Relaxed structures from a DFT study of one K atom on free-standing monolayer 1H-TaS2 with one Ta vacancy

They can include metastable forms and reference structures, such as a clean host or a free molecule. Learned potentials proposed many of the starting structures, and made any amorphous part.

A slab (KS32Ta15), relaxed in rev-vdW-DF2:
48
Lattice="13.3021 0 0 -6.6511 11.52 0 0 0 17" pbc="T T F"
S 3.303 1.988 6.039
S -3.203 7.569 5.956
S 6.564 7.67 5.992
S -4.876 10.503 5.971
S -1.543 10.537 5.972
S 6.698 1.935 6.144
S -1.639 4.788 6.133
S 1.623 4.823 6.106
S 4.994 4.818 6.116
S 8.337 4.761 6.058
S 0.041 7.66 6.1
S 3.305 7.665 6.144
S 4.881 10.531 6.107
S 10.009 1.884 6.218
S 1.696 10.594 6.187
S -0.045 1.696 6.843
Ta 3.521 0.023 7.448
Ta 8.377 8.411 7.382
Ta 6.728 5.721 7.625
Ta -1.652 8.643 7.6
Ta 4.939 8.735 7.631
Ta 6.622 0 7.681
Ta 4.997 2.886 7.665
Ta 8.317 2.962 7.722
Ta 1.811 3.061 7.736
Ta 3.318 5.746 7.681
Ta 9.948 5.743 7.663
Ta -0.015 5.785 7.712
Ta 1.617 8.636 7.703
Ta 11.442 3.047 7.807
Ta 3.366 11.449 7.806
S -5.44 10.72 7.977
S -0.004 1.889 8.962
S 6.693 7.733 9.104
S 3.318 1.828 9.198
S 6.647 1.929 9.239
S 5.026 4.829 9.21
S 3.34 7.682 9.217
S -3.368 7.755 9.151
S -1.761 10.541 9.18
S 8.299 4.844 9.286
S -1.691 4.92 9.334
S 1.661 4.863 9.323
S -0.042 7.717 9.251
S 1.594 10.572 9.273
S 9.947 1.915 9.356
S 4.847 10.476 9.425
K 7.508 9.92 11.044

A slab (KS32Ta15), relaxed in rev-vdW-DF2:
48
Lattice="13.3021 0 0 -6.6511 11.52 0 0 0 17" pbc="T T F"
S -1.641 4.956 5.945
S 9.978 1.849 5.977
S 3.43 1.866 6.027
S 0.061 2.034 5.977
S 8.347 4.837 6.046
S 1.75 4.912 5.959
S 6.726 1.918 6.099
S 5.082 4.831 6.131
S -3.266 7.705 6.124
S 0.062 7.721 6.089
S -1.604 10.518 6.093
S 4.959 10.484 6.088
S 1.696 10.557 6.126
S 3.422 7.692 6.175
S 6.694 7.73 6.206
S -5.16 10.638 6.847
Ta 1.843 3.033 7.436
Ta 11.518 3.04 7.373
Ta 8.377 2.962 7.612
Ta -3.3 5.731 7.65
Ta 0.058 5.767 7.588
Ta 3.435 11.426 7.621
Ta 3.616 0.032 7.727
Ta 6.693 0.001 7.668
Ta 5.059 2.874 7.652
Ta 3.37 5.732 7.664
Ta 6.778 5.727 7.708
Ta -1.593 8.621 7.699
Ta 1.692 8.618 7.689
Ta 8.422 8.388 7.797
Ta 5.001 8.72 7.789
S -0.029 1.461 7.992
S -4.957 10.57 8.962
S 10.095 1.927 9.097
S -1.562 4.723 9.141
S 6.751 1.94 9.2
S 3.3 1.959 9.186
S 1.653 4.726 9.166
S 5.05 4.793 9.221
S 0.071 7.621 9.234
S 1.727 10.578 9.21
S 8.4 4.763 9.272
S -3.175 7.593 9.32
S 3.353 7.614 9.251
S 6.686 7.66 9.34
S -1.546 10.531 9.311
S 4.897 10.476 9.418
K 12.374 1.522 11.055

A slab (KS32Ta15), relaxed in rev-vdW-DF2:
48
Lattice="13.3021 0 0 -6.6511 11.52 0 0 0 17" pbc="T T F"
S -4.91 10.513 5.744
S 6.64 1.918 5.81
S 0.002 1.97 5.796
S -1.692 4.802 5.816
S 1.687 4.796 5.811
S 4.984 4.799 5.801
S 8.315 4.808 5.808
S 3.333 7.65 5.8
S -3.334 7.656 5.806
S 6.651 7.712 5.845
S 4.927 10.521 5.76
S -1.654 10.58 5.809
S 1.641 10.583 5.807
S 3.29 1.902 5.865
S 9.994 1.913 5.86
S -0.001 7.677 5.86
Ta -1.535 2.86 7.373
Ta 1.556 2.873 7.392
Ta 4.982 2.898 7.378
Ta 8.289 2.894 7.371
Ta 0.008 5.684 7.368
Ta -3.32 5.77 7.37
Ta 3.326 5.76 7.369
Ta 6.633 5.757 7.37
Ta -1.721 8.673 7.365
Ta 1.733 8.672 7.36
Ta 4.942 8.737 7.362
Ta -4.943 8.755 7.359
Ta -3.404 11.423 7.377
Ta 3.407 11.42 7.362
Ta -0.006 11.51 7.365
S 3.292 1.899 8.917
S 6.646 1.912 8.937
S 9.996 1.906 8.896
S -1.687 4.824 8.929
S 1.69 4.825 8.941
S 4.984 4.807 8.949
S 8.315 4.81 8.936
S -3.329 7.662 8.928
S 0.005 7.681 8.871
S 3.327 7.656 8.929
S 6.65 7.725 8.898
S -1.641 10.572 8.93
S 1.638 10.572 8.92
S -0.005 2.142 9.108
S -4.832 10.469 9.074
S 4.816 10.468 9.073
K 13.293 -0.001 11.256

A slab (KS32Ta15), relaxed in rev-vdW-DF2:
48
Lattice="13.3021 0 0 -6.6511 11.52 0 0 0 17" pbc="T T F"
K -0.011 0.095 5.64
S -4.766 10.429 7.706
S 4.752 10.431 7.713
S 4.96 4.789 7.945
S -3.284 7.609 7.928
S 3.282 7.607 7.925
S 6.65 7.688 7.882
S -1.642 10.569 7.943
S 3.262 1.919 8.038
S 6.646 1.927 7.959
S -1.661 4.747 8.041
S 1.664 4.752 8.026
S 8.34 4.792 7.958
S 0.002 7.647 8.029
S 1.635 10.567 7.953
S -0.004 1.901 8.08
S 10.027 1.925 8.059
Ta 4.94 8.746 9.393
Ta -4.942 8.763 9.392
Ta 4.995 2.9 9.542
Ta 8.277 2.897 9.547
Ta -3.315 5.774 9.546
Ta 3.32 5.766 9.541
Ta 6.635 5.758 9.476
Ta -1.72 8.676 9.507
Ta 1.732 8.673 9.512
Ta -3.387 11.435 9.527
Ta 3.39 11.43 9.538
Ta -0.006 11.513 9.505
Ta 1.56 2.862 9.644
Ta 0.008 5.689 9.586
Ta -1.54 2.848 9.668
S 6.653 7.763 10.929
S -3.377 7.718 11.047
S -0.001 7.713 11.04
S -4.989 10.589 11.013
S 4.996 10.592 11.008
S 3.329 1.895 11.093
S 6.642 1.907 11.098
S 9.954 1.903 11.097
S 5.003 4.826 11.089
S 8.294 4.835 11.084
S -1.709 4.865 11.15
S 3.378 7.709 11.052
S -1.652 10.587 11.07
S 1.638 10.588 11.07
S 1.708 4.858 11.151
S 0.001 2.145 11.36

A slab (KS32Ta15), relaxed in rev-vdW-DF2:
48
Lattice="13.3021 0 0 -6.6511 11.52 0 0 0 17" pbc="T T F"
K 11.602 0.999 5.708
S 0.055 2.087 7.937
S 4.866 10.431 7.917
S 3.341 1.932 8.034
S 3.356 7.622 8.048
S -3.264 7.666 8.007
S 6.658 7.669 8.026
S -1.615 10.525 8.007
S 6.716 1.915 8.055
S -1.653 4.8 8.094
S 1.732 4.806 8.055
S 5.037 4.778 8.07
S 8.359 4.757 8.054
S 0.044 7.661 8.089
S 1.671 10.562 8.089
S 10.052 1.886 8.154
S -5.121 10.643 8.485
Ta 6.64 0.013 9.618
Ta 3.526 0.084 9.593
Ta 1.603 2.899 9.614
Ta 5.048 2.854 9.624
Ta 0.054 5.7 9.627
Ta 6.71 5.733 9.621
Ta 3.348 5.755 9.635
Ta 9.966 5.774 9.62
Ta 8.348 8.436 9.592
Ta -1.644 8.637 9.608
Ta 1.749 8.635 9.623
Ta 4.949 8.696 9.597
Ta -1.463 2.861 9.671
Ta 8.341 2.872 9.664
Ta 3.446 11.369 9.665
S -5.185 10.682 10.61
S 0.03 7.673 11.148
S 3.327 1.911 11.178
S 6.689 1.901 11.21
S 10.05 1.884 11.162
S -1.67 4.829 11.166
S 1.728 4.798 11.195
S 5.041 4.779 11.18
S 8.354 4.789 11.209
S 3.373 7.643 11.19
S -3.279 7.693 11.2
S 6.663 7.699 11.17
S -1.642 10.524 11.2
S 1.643 10.565 11.162
S 0.052 2.057 11.292
S 4.914 10.471 11.27

A slab (KS32Ta15), relaxed in rev-vdW-DF2:
48
Lattice="13.3021 0 0 -6.6511 11.52 0 0 0 17" pbc="T T F"
K 9.843 0.055 5.693
S 8.4 4.81 8.017
S -3.186 7.643 7.988
S 6.682 7.697 7.993
S 4.926 10.503 7.955
S -1.549 10.553 7.997
S 3.36 1.984 8.068
S 6.762 1.957 8.087
S -1.572 4.815 8.1
S 1.68 4.81 8.083
S 5.06 4.838 8.078
S 0.074 7.678 8.061
S 3.359 7.664 8.074
S 1.71 10.585 8.124
S 10.083 1.94 8.152
S -4.97 10.598 8.344
S 0.016 1.663 8.9
Ta 8.424 8.426 9.527
Ta 6.674 0.038 9.648
Ta 3.603 0.071 9.567
Ta 5.077 2.915 9.636
Ta 6.786 5.748 9.607
Ta -3.285 5.77 9.641
Ta 3.376 5.763 9.64
Ta -1.592 8.645 9.613
Ta 1.678 8.619 9.648
Ta 5.004 8.723 9.568
Ta 8.38 3 9.665
Ta 0.06 5.802 9.68
Ta 3.435 11.47 9.708
Ta -1.771 3.08 9.788
Ta 1.873 3.073 9.751
S -5.176 10.681 10.457
S 0.059 1.928 11.004
S 6.705 7.748 11.125
S 3.421 1.913 11.23
S 6.737 1.956 11.193
S 5.084 4.856 11.173
S -3.26 7.724 11.189
S 0.049 7.728 11.228
S 3.416 7.704 11.159
S -1.623 10.55 11.209
S 4.946 10.524 11.238
S 1.684 10.587 11.177
S 10.009 1.915 11.27
S -1.619 4.936 11.307
S 1.73 4.9 11.299
S 8.368 4.857 11.252

A slab (S32Ta15), relaxed in rev-vdW-DF2:
47
Lattice="13.3021 0 0 -6.6511 11.52 0 0 0 17" pbc="T T F"
S 3.349 1.971 6.805
S -3.228 7.608 6.775
S 6.625 7.647 6.806
S -1.544 10.523 6.774
S 6.733 1.922 6.892
S 0.03 2.006 6.876
S 8.36 4.74 6.893
S 1.729 4.803 6.908
S 5.029 4.784 6.918
S 0.074 7.645 6.927
S 3.363 7.633 6.908
S -4.94 10.54 6.894
S 4.936 10.502 6.877
S 10.075 1.871 7.046
S -1.628 4.766 6.967
S 1.717 10.559 6.967
Ta 3.512 0.066 8.266
Ta 8.356 8.457 8.267
Ta 6.65 0.021 8.448
Ta 1.605 2.882 8.431
Ta 9.964 5.763 8.448
Ta -1.652 8.642 8.389
Ta 4.964 8.701 8.432
Ta 5.042 2.846 8.45
Ta 8.363 2.86 8.509
Ta 0.053 5.705 8.488
Ta 6.713 5.743 8.451
Ta 3.339 5.76 8.496
Ta 1.744 8.633 8.488
Ta -1.469 2.834 8.593
Ta 3.469 11.387 8.593
S -5.402 10.807 8.936
S 3.311 1.845 9.945
S 6.715 7.742 9.946
S 6.674 1.901 10.047
S 1.727 4.778 10.047
S 5.051 4.771 10.019
S 8.349 4.802 10.047
S -1.685 4.86 10.032
S 3.383 7.647 10.048
S -3.321 7.742 9.952
S -0.004 7.69 9.987
S -1.708 10.538 9.952
S 1.607 10.561 10.032
S 10.022 1.902 10.085
S 0.043 2.11 10.226
S 4.852 10.44 10.226
